Relaxed structures from a DFT study of interstitial F in a stack of monoclinic HfO2(001) between Ti3AlC(001) electrodes

They can include metastable forms and reference structures, such as a clean host or a free molecule. Learned potentials proposed many of the starting structures, and made any amorphous part.

A periodic cell (Al24C16FHf60O120Ti56, net moment 0.2 μB), relaxed in r2SCAN:
277
Lattice="11.465 0 0 0.1213 11.555 0 -0.1703 -0.0264 27.0617" pbc="T T T"
Al 5.24 0.032 0.014
Ti 5.597 3.117 0
Ti 2.563 6.068 0.042
Al 8.352 8.838 0.011
Al 10.978 0.03 0.051
Al 8.262 3.09 0.225
Al 5.407 5.792 0.207
Al 2.514 8.808 0.175
Ti 1.038 1.571 1.83
Ti 6.847 10.21 1.831
Ti 3.867 1.578 1.856
Ti 1.089 4.412 1.882
Ti 9.685 7.319 1.923
C 2.43 0.117 1.97
C 8.175 0.104 2.023
Ti 6.713 1.513 2.011
C 11.079 2.991 2.047
Ti 3.898 4.408 2.025
Ti 1.034 7.267 2.047
Ti 6.867 7.359 1.985
C 5.397 8.762 1.987
C 11.139 8.767 2.007
Ti 4.013 10.244 2.009
Ti 9.693 10.198 1.974
Ti 9.634 1.542 2.053
C 5.343 2.995 2.086
Ti 9.714 4.485 2.124
C 2.506 5.877 2.112
C 8.249 5.883 2.067
Ti 3.964 7.309 2.133
Ti 1.105 10.223 2.064
Ti 6.8 4.446 2.227
Ti 8.082 0.02 4.098
Al 5.296 0.105 4.109
Al 11.042 0.116 4.083
Ti 2.492 0.212 4.082
Al 2.474 2.982 4.13
Al 8.217 2.975 4.147
Ti 11.198 3.041 4.141
Ti 11.048 8.685 4.105
Al 2.53 8.767 4.11
Al 8.26 8.768 4.107
Ti 5.49 8.855 4.094
Ti 5.24 2.907 4.169
Ti 2.421 5.753 4.186
Al 5.366 5.885 4.165
Al 11.11 5.874 4.163
Ti 8.31 5.978 4.195
Ti 9.614 1.535 6.113
Ti 3.937 7.334 6.127
Ti 1.098 10.215 6.074
C 2.43 0.1 6.19
C 8.167 0.09 6.183
C 11.064 2.99 6.237
Ti 6.809 4.422 6.162
C 5.391 8.775 6.175
C 11.128 8.76 6.2
Ti 9.665 10.163 6.161
Ti 4.045 10.296 6.209
Ti 6.682 1.459 6.261
Ti 1.045 1.573 6.255
C 5.357 2.982 6.268
Ti 3.906 4.411 6.301
Ti 9.712 4.493 6.256
C 2.503 5.866 6.298
Ti 1.004 7.238 6.274
Ti 6.851 7.363 6.27
Ti 3.856 1.579 6.384
C 8.224 5.886 6.35
Ti 9.644 7.353 6.389
Ti 6.857 10.188 6.371
Ti 1.109 4.367 6.535
Al 10.978 0.034 8.03
Al 8.206 2.916 8.033
Al 2.531 8.846 7.962
Al 5.377 5.897 8.104
Al 11.056 5.863 8.244
Ti 2.263 0.058 8.28
Al 5.268 0.085 8.324
Ti 8.259 0.179 8.295
Ti 5.319 8.61 8.258
Ti 11.199 8.904 8.312
Ti 10.972 2.739 8.365
Ti 5.333 3.24 8.354
Ti 2.611 6.207 8.439
Al 8.364 8.918 8.427
Al 2.554 2.895 8.476
Ti 8.197 5.514 8.499
O 2.375 1.446 9.813
O 3.888 3.382 9.907
O 10.417 5.918 9.977
O 5.784 8.305 10.123
O 8.019 0.914 10.172
F 1.907 10.649 10.23
O 0.052 2.409 10.301
O 11.317 8.768 10.285
O 5.134 11.464 10.261
O 2.536 6.72 10.444
O 7.58 4.828 10.492
Hf 6.448 6.468 10.88
Hf 1.838 8.576 10.905
Hf 4.094 1.623 10.983
Hf 10.949 4.19 10.972
Hf 7.788 2.846 11.099
Hf 8.896 10.924 11.076
Hf 0.856 0.755 11.158
Hf 3.24 4.986 11.216
Hf 10.171 7.443 11.315
Hf 5.459 9.789 11.387
O 5.87 2.456 11.572
O 8.164 7.245 11.648
O 10.477 0.099 11.709
O 1.267 4.647 11.708
O 3.563 9.296 11.754
O 5.125 5.398 12.079
O 9.622 3.141 12.159
O 7.385 10.062 12.218
O 2.747 0.738 12.305
O 0.596 7.595 12.363
O 3.565 3.175 12.533
O 10.425 5.618 12.587
O 5.887 7.867 12.648
O 1.299 10.106 12.602
O 8.177 0.907 12.657
O 9.746 8.781 12.905
O 0.516 1.72 12.982
O 7.403 3.885 13.047
O 2.899 6.08 13.119
O 5.137 10.881 13.146
Hf 5.448 3.55 13.448
Hf 10.012 1.238 13.517
Hf 0.893 5.836 13.544
Hf 7.756 8.2 13.497
Hf 3.11 10.451 13.534
Hf 2.259 2.233 13.936
Hf 9.108 4.56 13.879
Hf 4.568 6.869 13.92
Hf 0.04 9.173 13.917
Hf 6.935 11.522 13.927
O 5.865 1.753 14.275
O 1.339 4.016 14.331
O 8.262 6.407 14.29
O 3.635 8.645 14.335
O 10.626 11.022 14.348
O 10.031 2.885 14.834
O 5.486 5.172 14.827
O 3.123 0.536 14.922
O 0.938 7.471 14.932
O 7.825 9.82 14.866
O 8.508 0.808 15.2
O 3.926 3.118 15.157
O 10.853 5.421 15.178
O 6.297 7.749 15.204
O 1.701 10.032 15.216
O 1.155 1.898 15.736
O 8.091 4.262 15.71
O 10.375 8.825 15.696
O 3.586 6.568 15.804
O 5.922 11.213 15.789
Hf 4.811 1.431 16.128
Hf 0.261 3.736 16.128
Hf 7.172 6.066 16.131
Hf 9.508 10.671 16.131
Hf 2.61 8.348 16.172
Hf 8.559 2.45 16.524
Hf 3.999 4.73 16.544
Hf 1.657 0.111 16.576
Hf 10.907 7.052 16.556
Hf 6.342 9.377 16.559
O 6.55 2.163 16.9
O 1.993 4.459 16.912
O 4.34 9.099 16.929
O 8.902 6.709 16.972
O 11.243 11.314 16.963
O 3.557 0.397 17.532
O 10.44 2.708 17.466
O 5.894 5.033 17.502
O 1.332 7.321 17.54
O 8.237 9.646 17.52
O 8.847 0.56 17.782
O 4.277 2.854 17.768
O 11.196 5.18 17.804
O 6.637 7.492 17.811
O 2.081 9.784 17.851
O 8.183 3.503 18.347
O 1.284 1.123 18.397
O 3.64 5.697 18.436
O 10.534 8.117 18.368
O 5.971 10.355 18.419
Hf 10.735 0.83 18.748
Hf 6.179 3.157 18.731
Hf 1.627 5.449 18.769
Hf 8.525 7.783 18.784
Hf 3.972 10.075 18.794
Hf 3.028 1.819 19.178
Hf 9.902 4.184 19.16
Hf 5.37 6.472 19.192
Hf 0.794 8.759 19.209
Hf 7.71 11.089 19.179
O 6.659 1.349 19.536
O 2.028 3.585 19.511
O 4.374 8.238 19.552
O 11.382 10.593 19.626
O 9.078 6.034 19.681
O 10.784 2.503 20.039
O 3.918 0.143 20.143
O 1.689 7.081 20.139
O 6.293 4.778 20.16
O 8.6 9.409 20.159
O 4.707 2.741 20.344
O 9.274 0.407 20.372
O 0.158 5.027 20.45
O 7.04 7.354 20.418
O 2.483 9.643 20.546
O 8.805 3.85 20.949
O 11.163 8.415 21.016
O 6.661 10.805 21.009
O 1.975 1.479 21.069
O 4.379 6.175 21.06
Hf 5.549 1.012 21.336
Hf 1.018 3.303 21.341
Hf 7.935 5.657 21.442
Hf 3.417 7.944 21.442
Hf 10.305 10.287 21.407
Hf 9.249 2.048 21.721
Hf 4.867 4.325 21.794
Hf 0.245 6.64 21.825
Hf 7.119 8.997 21.833
Hf 2.477 11.227 21.922
O 2.815 3.945 22.116
O 7.293 1.638 22.229
O 5.107 8.735 22.212
O 0.524 10.893 22.384
O 11.143 2.281 22.514
O 9.741 5.959 22.509
O 2.115 6.859 22.674
O 4.251 0.034 22.78
O 6.69 4.641 22.831
O 9.078 9.224 22.768
O 9.569 0.229 22.945
O 5.042 2.454 22.89
O 7.436 7.195 22.971
O 0.553 4.723 23.129
O 2.855 9.338 23.293
O 8.865 3.146 23.576
O 11.331 7.758 23.616
O 4.438 5.309 23.666
O 6.791 10.074 23.677
O 1.944 0.713 23.863
Hf 2.493 4.874 23.928
Hf -0.061 0.843 23.972
Hf 6.979 2.541 24.089
Hf 9.318 7.371 24.062
Hf 4.808 9.792 24.111
Hf 3.777 1.586 24.319
Hf 10.324 4.289 24.276
Hf 6.134 6.182 24.427
Hf 8.656 10.67 24.38
Hf 1.621 8.144 24.498
O 5.324 7.981 24.872
O 7.62 0.812 24.959
O 2.647 3.2 25.02
O 8.156 5.983 25.026
O 11.134 2.588 25.06
O 2.239 6.391 25.177
O 5.351 2.376 25.304
O 10.58 11.221 25.309
O 9.048 8.855 25.423
O 4.291 11.455 25.409
Al 2.383 3.027 26.946
Al 10.862 5.807 26.948
Ti 5.141 8.489 26.906
Ti 2.497 11.431 26.934
Ti 7.881 0.369 26.987
Ti 10.848 3.012 26.962
Ti 7.956 5.679 26.979
Ti 11.002 8.716 26.968

A periodic cell (Al24C16FHf60O120Ti56, net moment 0.3 μB), relaxed in r2SCAN:
277
Lattice="11.465 0 0 0.1213 11.555 0 -0.1703 -0.0264 27.0617" pbc="T T T"
Al 5.239 0.03 0.014
Ti 5.598 3.114 0
Ti 2.562 6.066 0.043
Al 8.352 8.835 0.011
Al 10.978 0.027 0.052
Al 8.261 3.087 0.227
Al 5.408 5.789 0.207
Al 2.514 8.805 0.176
Ti 1.038 1.568 1.83
Ti 6.846 10.208 1.831
Ti 3.868 1.575 1.857
Ti 1.088 4.409 1.883
Ti 9.685 7.316 1.923
C 2.429 0.114 1.97
C 8.175 0.1 2.023
Ti 6.713 1.511 2.013
C 11.078 2.988 2.047
Ti 3.897 4.405 2.026
Ti 1.034 7.265 2.049
Ti 6.867 7.357 1.984
C 5.397 8.759 1.987
C 11.138 8.764 2.009
Ti 4.011 10.24 2.01
Ti 9.692 10.194 1.974
Ti 9.634 1.538 2.054
C 5.343 2.992 2.086
Ti 9.713 4.481 2.126
C 2.505 5.873 2.114
C 8.249 5.879 2.066
Ti 3.964 7.306 2.134
Ti 1.104 10.221 2.065
Ti 6.799 4.443 2.227
Ti 8.082 0.016 4.098
Al 5.295 0.101 4.109
Al 11.042 0.113 4.083
Ti 2.491 0.209 4.083
Al 2.474 2.979 4.13
Al 8.216 2.971 4.148
Ti 11.198 3.036 4.142
Ti 11.047 8.682 4.106
Al 2.529 8.764 4.111
Al 8.259 8.765 4.108
Ti 5.489 8.851 4.095
Ti 5.238 2.903 4.168
Ti 2.421 5.749 4.188
Al 5.365 5.881 4.165
Al 11.109 5.87 4.163
Ti 8.309 5.975 4.195
Ti 9.615 1.531 6.114
Ti 3.938 7.328 6.129
Ti 1.096 10.212 6.075
C 2.429 0.095 6.192
C 8.167 0.087 6.183
C 11.064 2.987 6.238
Ti 6.806 4.42 6.161
C 5.389 8.771 6.175
C 11.127 8.756 6.201
Ti 9.664 10.159 6.162
Ti 4.044 10.291 6.21
Ti 6.682 1.456 6.259
Ti 1.046 1.571 6.257
C 5.356 2.978 6.266
Ti 3.903 4.405 6.302
Ti 9.711 4.489 6.255
C 2.503 5.863 6.302
Ti 1.002 7.233 6.274
Ti 6.851 7.36 6.271
Ti 3.857 1.574 6.384
C 8.223 5.883 6.35
Ti 9.643 7.349 6.39
Ti 6.856 10.185 6.37
Ti 1.108 4.364 6.535
Al 10.977 0.031 8.03
Al 8.205 2.912 8.031
Al 2.529 8.842 7.961
Al 5.374 5.892 8.106
Al 11.053 5.859 8.244
Ti 2.265 0.054 8.283
Al 5.267 0.081 8.323
Ti 8.258 0.177 8.296
Ti 5.317 8.606 8.258
Ti 11.201 8.9 8.313
Ti 10.97 2.737 8.366
Ti 5.337 3.231 8.352
Ti 2.608 6.197 8.445
Al 8.362 8.916 8.427
Al 2.558 2.894 8.477
Ti 8.191 5.506 8.498
O 2.378 1.448 9.814
O 3.901 3.377 9.906
O 10.431 5.922 9.982
O 5.783 8.306 10.124
O 8.023 0.919 10.172
F 1.904 10.654 10.232
O 0.054 2.411 10.3
O 11.316 8.771 10.287
O 5.136 11.466 10.259
O 2.541 6.728 10.448
O 7.585 4.834 10.49
Hf 6.449 6.471 10.882
Hf 1.839 8.581 10.907
Hf 4.098 1.624 10.987
Hf 10.955 4.192 10.974
Hf 7.792 2.852 11.099
Hf 8.898 10.93 11.078
Hf 0.859 0.761 11.161
Hf 3.243 4.987 11.211
Hf 10.174 7.445 11.318
Hf 5.462 9.791 11.387
O 5.876 2.455 11.574
O 8.166 7.249 11.648
O 10.48 0.102 11.711
O 1.271 4.648 11.711
O 3.565 9.302 11.754
O 5.128 5.4 12.078
O 9.624 3.144 12.159
O 7.387 10.065 12.22
O 2.748 0.742 12.307
O 0.599 7.599 12.365
O 3.57 3.176 12.533
O 10.428 5.621 12.589
O 5.889 7.871 12.649
O 1.302 10.109 12.604
O 8.181 0.909 12.658
O 9.749 8.781 12.909
O 0.518 1.726 12.983
O 7.406 3.891 13.044
O 2.902 6.084 13.121
O 5.139 10.887 13.144
Hf 5.452 3.553 13.448
Hf 10.015 1.241 13.519
Hf 0.899 5.839 13.545
Hf 7.759 8.203 13.498
Hf 3.113 10.454 13.536
Hf 2.263 2.237 13.938
Hf 9.111 4.563 13.88
Hf 4.57 6.872 13.92
Hf 0.043 9.176 13.919
Hf 6.938 11.525 13.928
O 5.869 1.757 14.277
O 1.342 4.02 14.334
O 8.264 6.41 14.29
O 3.639 8.648 14.336
O 10.628 11.025 14.35
O 10.033 2.888 14.835
O 5.489 5.175 14.826
O 3.126 0.539 14.923
O 0.94 7.473 14.934
O 7.828 9.824 14.867
O 8.51 0.811 15.202
O 3.928 3.121 15.158
O 10.855 5.424 15.18
O 6.301 7.752 15.205
O 1.704 10.034 15.218
O 1.157 1.9 15.737
O 8.092 4.264 15.709
O 10.378 8.828 15.698
O 3.589 6.571 15.805
O 5.923 11.216 15.788
Hf 4.813 1.434 16.128
Hf 0.263 3.738 16.129
Hf 7.174 6.068 16.131
Hf 9.509 10.674 16.133
Hf 2.612 8.35 16.173
Hf 8.561 2.453 16.525
Hf 4.001 4.733 16.545
Hf 1.659 0.114 16.577
Hf 10.909 7.054 16.558
Hf 6.344 9.38 16.56
O 6.552 2.164 16.901
O 1.995 4.462 16.913
O 4.342 9.101 16.93
O 8.904 6.711 16.973
O 11.245 11.316 16.965
O 3.558 0.4 17.533
O 10.442 2.711 17.468
O 5.896 5.035 17.503
O 1.335 7.323 17.541
O 8.239 9.649 17.521
O 8.849 0.563 17.784
O 4.279 2.856 17.769
O 11.198 5.182 17.805
O 6.639 7.494 17.811
O 2.083 9.786 17.853
O 8.184 3.506 18.348
O 1.286 1.125 18.398
O 3.642 5.699 18.437
O 10.535 8.118 18.369
O 5.973 10.358 18.419
Hf 10.737 0.832 18.749
Hf 6.181 3.159 18.732
Hf 1.63 5.45 18.77
Hf 8.527 7.785 18.785
Hf 3.974 10.077 18.795
Hf 3.03 1.821 19.179
Hf 9.903 4.186 19.16
Hf 5.372 6.475 19.193
Hf 0.796 8.761 19.21
Hf 7.712 11.091 19.18
O 6.661 1.351 19.537
O 2.029 3.587 19.512
O 4.375 8.24 19.553
O 11.383 10.595 19.627
O 9.079 6.036 19.682
O 10.786 2.504 20.041
O 3.92 0.145 20.144
O 1.691 7.083 20.141
O 6.294 4.78 20.161
O 8.601 9.411 20.16
O 4.709 2.743 20.345
O 9.275 0.409 20.373
O 7.042 7.355 20.419
O 0.159 5.028 20.451
O 2.485 9.645 20.547
O 8.806 3.851 20.95
O 11.164 8.416 21.017
O 6.662 10.806 21.01
O 1.977 1.48 21.07
O 4.381 6.176 21.061
Hf 5.55 1.014 21.337
Hf 1.018 3.304 21.342
Hf 7.936 5.658 21.442
Hf 3.418 7.945 21.443
Hf 10.306 10.288 21.408
Hf 9.25 2.049 21.722
Hf 4.868 4.326 21.794
Hf 0.246 6.641 21.826
Hf 7.12 8.998 21.834
Hf 2.478 11.228 21.923
O 2.816 3.947 22.117
O 7.294 1.639 22.23
O 5.108 8.736 22.213
O 0.525 10.895 22.385
O 11.144 2.281 22.514
O 9.743 5.96 22.509
O 2.116 6.859 22.675
O 4.252 0.035 22.78
O 6.691 4.641 22.832
O 9.08 9.224 22.769
O 9.57 0.23 22.946
O 5.042 2.455 22.891
O 7.437 7.196 22.973
O 0.554 4.724 23.131
O 2.857 9.337 23.294
O 8.865 3.146 23.576
O 11.332 7.759 23.617
O 4.44 5.309 23.668
O 6.792 10.075 23.678
O 1.945 0.713 23.864
Hf 2.494 4.874 23.929
Hf -0.06 0.844 23.973
Hf 6.98 2.541 24.09
Hf 9.32 7.372 24.062
Hf 4.81 9.791 24.112
Hf 3.777 1.585 24.32
Hf 10.322 4.291 24.278
Hf 6.137 6.181 24.427
Hf 8.657 10.67 24.381
Hf 1.622 8.143 24.499
O 5.323 7.979 24.872
O 7.621 0.812 24.96
O 2.648 3.2 25.021
O 8.162 5.977 25.023
O 11.133 2.589 25.06
O 2.239 6.39 25.179
O 5.352 2.371 25.306
O 10.581 11.22 25.309
O 9.046 8.854 25.423
O 4.289 11.452 25.41
Al 2.383 3.025 26.947
Ti 5.14 8.487 26.906
Ti 2.498 11.428 26.934
Ti 7.881 0.366 26.988
Ti 10.847 3.011 26.962
Ti 7.957 5.675 26.978
Al 10.863 5.805 26.95
Ti 11.002 8.713 26.97

A periodic cell (Al24C16FHf60O120Ti56, net moment 0.2 μB), relaxed in r2SCAN:
277
Lattice="11.465 0 0 0.1213 11.555 0 -0.1703 -0.0264 27.0617" pbc="T T T"
Al 5.289 0.037 0.006
Al 11.027 0.041 0.05
Ti 2.623 6.081 0.036
Al 8.398 8.844 0.016
Al 8.309 3.094 0.225
Al 5.468 5.797 0.209
Al 2.571 8.816 0.173
Ti 1.103 1.593 1.822
Ti 6.896 10.231 1.831
Ti 3.936 1.578 1.854
Ti 1.132 4.437 1.878
Ti 9.752 7.321 1.926
C 2.486 0.128 1.958
C 8.232 0.114 2.029
Ti 6.782 1.532 2.017
C 11.133 3.003 2.042
Ti 3.946 4.407 2.022
Ti 6.938 7.379 1.974
C 5.457 8.772 1.989
C 11.196 8.78 2.008
Ti 4.063 10.245 2.011
Ti 9.738 10.198 1.965
Ti 9.7 1.543 2.051
C 5.401 3.004 2.086
Ti 9.757 4.484 2.133
C 2.566 5.888 2.101
C 8.307 5.893 2.062
Ti 1.107 7.293 2.052
Ti 4.039 7.306 2.128
Ti 1.152 10.247 2.067
Ti 6.851 4.463 2.224
Ti 8.152 0.019 4.107
Al 5.365 0.112 4.11
Al 11.097 0.131 4.084
Ti 2.555 0.231 4.067
Al 2.535 2.996 4.125
Ti 11.259 3.04 4.136
Ti 11.103 8.715 4.103
Al 2.607 8.775 4.105
Al 8.33 8.781 4.12
Ti 5.574 8.858 4.099
Ti 5.302 2.913 4.169
Al 8.277 2.979 4.156
Ti 2.495 5.775 4.174
Al 5.436 5.897 4.167
Al 11.173 5.889 4.16
Ti 8.361 5.999 4.197
Ti 1.165 10.238 6.042
Ti 9.702 1.531 6.135
Ti 4.036 7.329 6.141
C 2.507 0.115 6.167
C 8.241 0.101 6.185
C 11.132 2.999 6.236
Ti 6.856 4.448 6.183
Ti 9.762 4.484 6.237
C 5.473 8.783 6.179
C 11.194 8.774 6.194
Ti 9.74 10.179 6.216
Ti 4.097 10.273 6.197
Ti 6.763 1.487 6.28
Ti 1.133 1.602 6.277
C 5.418 2.992 6.264
Ti 3.944 4.405 6.276
C 2.573 5.898 6.284
Ti 1.116 7.301 6.258
Ti 6.949 7.386 6.308
Ti 3.954 1.547 6.384
Ti 1.123 4.445 6.441
C 8.301 5.892 6.355
Ti 9.757 7.332 6.405
Ti 6.904 10.23 6.421
Al 8.311 2.96 8.033
Al 2.635 8.875 8.015
Al 11.06 0.037 8.092
Al 5.423 5.869 8.111
Ti 8.288 0.271 8.297
Al 2.603 3.064 8.287
Ti 5.367 3.19 8.341
Al 11.103 5.872 8.274
Ti 5.422 8.597 8.27
Al 8.441 8.858 8.281
Ti 11.448 8.941 8.305
Ti 2.399 11.535 8.274
Al 5.314 0.082 8.364
Ti 11.114 2.764 8.37
Ti 2.687 6.161 8.428
Ti 8.31 5.519 8.523
O 3.556 3.212 9.916
O 10.232 5.867 9.95
O 2.456 0.716 10.017
O 8 1.023 10.142
O 5.901 8.344 10.132
O 11.314 8.486 10.19
F 8.833 8.973 10.243
O 0.221 2.384 10.34
O 5.275 11.484 10.316
O 7.513 4.819 10.477
O 2.575 6.729 10.457
Hf 10.909 4.139 10.946
Hf 6.378 6.441 10.893
Hf 1.8 8.521 10.873
Hf 4.029 1.558 11.021
Hf 7.74 2.88 11.108
Hf 8.771 10.987 11.078
Hf 0.817 0.636 11.22
Hf 3.173 4.933 11.211
Hf 10.105 7.389 11.375
Hf 5.402 9.778 11.403
O 5.796 2.524 11.501
O 10.357 0.1 11.714
O 1.197 4.7 11.692
O 8.092 7.103 11.735
O 3.469 9.398 11.681
O 9.592 3.109 12.149
O 5.061 5.376 12.09
O 7.319 10.053 12.261
O 2.712 0.761 12.433
O 0.531 7.616 12.408
O 1.211 10.17 12.471
O 8.08 0.905 12.646
O 3.511 3.167 12.55
O 10.382 5.592 12.583
O 5.798 7.857 12.639
O 0.451 1.649 13.04
O 9.679 8.714 12.957
O 7.362 3.866 13.058
O 2.84 6.056 13.133
O 5.07 10.84 13.184
Hf 5.39 3.543 13.445
Hf 9.938 1.232 13.515
Hf 0.843 5.832 13.549
Hf 7.683 8.172 13.509
Hf 3.044 10.461 13.528
Hf 9.064 4.558 13.893
Hf 4.505 6.846 13.922
Hf 11.452 9.173 13.905
Hf 6.877 11.499 13.944
Hf 2.205 2.22 13.97
O 5.789 1.731 14.25
O 1.263 4.001 14.32
O 8.218 6.394 14.326
O 3.548 8.623 14.29
O 10.551 11.003 14.331
O 9.978 2.879 14.841
O 5.436 5.154 14.833
O 0.892 7.466 14.945
O 7.773 9.798 14.887
O 3.08 0.511 14.972
O 8.453 0.801 15.193
O 3.875 3.11 15.169
O 10.8 5.421 15.182
O 6.24 7.736 15.201
O 1.633 10.035 15.169
O 8.048 4.257 15.723
O 10.349 8.828 15.695
O 1.125 1.905 15.774
O 3.549 6.571 15.815
O 5.891 11.215 15.812
Hf 4.764 1.424 16.135
Hf 0.215 3.735 16.134
Hf 7.132 6.06 16.141
Hf 9.463 10.662 16.128
Hf 2.56 8.342 16.154
Hf 8.517 2.442 16.527
Hf 1.621 0.102 16.588
Hf 3.96 4.723 16.55
Hf 10.869 7.05 16.559
Hf 6.302 9.366 16.564
O 6.507 2.169 16.892
O 1.951 4.469 16.903
O 4.292 9.109 16.906
O 8.862 6.709 16.979
O 11.201 11.318 16.951
O 10.401 2.705 17.471
O 5.856 5.027 17.511
O 1.299 7.32 17.542
O 8.203 9.64 17.527
O 3.525 0.393 17.554
O 8.806 0.557 17.777
O 4.237 2.852 17.772
O 11.158 5.178 17.805
O 6.597 7.49 17.811
O 2.038 9.784 17.831
O 1.251 1.107 18.409
O 8.147 3.493 18.354
O 3.606 5.686 18.443
O 10.5 8.114 18.37
O 5.936 10.336 18.427
Hf 10.699 0.829 18.744
Hf 6.143 3.154 18.733
Hf 1.593 5.446 18.769
Hf 8.491 7.782 18.787
Hf 3.935 10.073 18.789
Hf 2.996 1.812 19.187
Hf 9.868 4.179 19.16
Hf 5.336 6.466 19.195
Hf 0.762 8.755 19.206
Hf 7.678 11.082 19.179
O 6.62 1.339 19.527
O 1.992 3.579 19.506
O 4.337 8.231 19.543
O 11.35 10.589 19.618
O 9.047 6.031 19.679
O 10.755 2.5 20.039
O 1.662 7.078 20.139
O 3.891 0.134 20.153
O 6.266 4.774 20.164
O 8.572 9.406 20.161
O 4.678 2.738 20.347
O 9.245 0.405 20.367
O 0.131 5.025 20.449
O 7.011 7.351 20.42
O 2.454 9.643 20.54
O 8.782 3.85 20.953
O 11.14 8.415 21.014
O 6.637 10.804 21.011
O 1.96 1.482 21.077
O 4.357 6.175 21.064
Hf 5.525 1.009 21.337
Hf 0.995 3.305 21.343
Hf 7.916 5.658 21.442
Hf 3.394 7.945 21.441
Hf 10.289 10.29 21.405
Hf 9.236 2.046 21.72
Hf 4.847 4.325 21.798
Hf 0.228 6.639 21.823
Hf 7.098 8.996 21.833
Hf 2.463 11.227 21.925
O 2.793 3.954 22.114
O 7.276 1.636 22.222
O 5.086 8.734 22.21
O 0.509 10.897 22.385
O 11.133 2.267 22.503
O 9.727 5.969 22.5
O 2.099 6.855 22.672
O 4.237 0.033 22.785
O 6.677 4.636 22.832
O 9.061 9.226 22.762
O 9.556 0.229 22.942
O 5.026 2.455 22.891
O 7.423 7.197 22.977
O 0.523 4.727 23.14
O 2.84 9.337 23.292
O 8.857 3.143 23.571
O 11.322 7.767 23.608
O 4.429 5.31 23.671
O 6.774 10.081 23.673
O 1.936 0.718 23.87
Hf 2.472 4.879 23.927
Hf -0.071 0.856 23.978
Hf 9.315 7.388 24.049
Hf 6.972 2.54 24.08
Hf 4.796 9.781 24.116
Hf 3.773 1.586 24.325
Hf 10.279 4.322 24.299
Hf 6.141 6.165 24.429
Hf 8.638 10.675 24.372
Hf 1.612 8.146 24.503
O 5.342 7.975 24.87
O 7.618 0.818 24.961
O 11.123 2.616 25.048
O 2.654 3.208 25.021
O 8.208 5.932 24.989
O 2.258 6.401 25.176
O 5.355 2.377 25.305
O 10.552 11.251 25.318
O 9.033 8.86 25.409
O 4.3 11.455 25.414
Al 2.427 3.038 26.946
Ti 5.191 8.494 26.903
Ti 2.546 11.435 26.925
Ti 7.936 0.375 26.986
Ti 10.888 3.031 26.959
Ti 8.022 5.676 26.967
Al 10.916 5.827 26.957
Ti 11.06 8.729 26.974
Ti 5.475 3.098 27.058
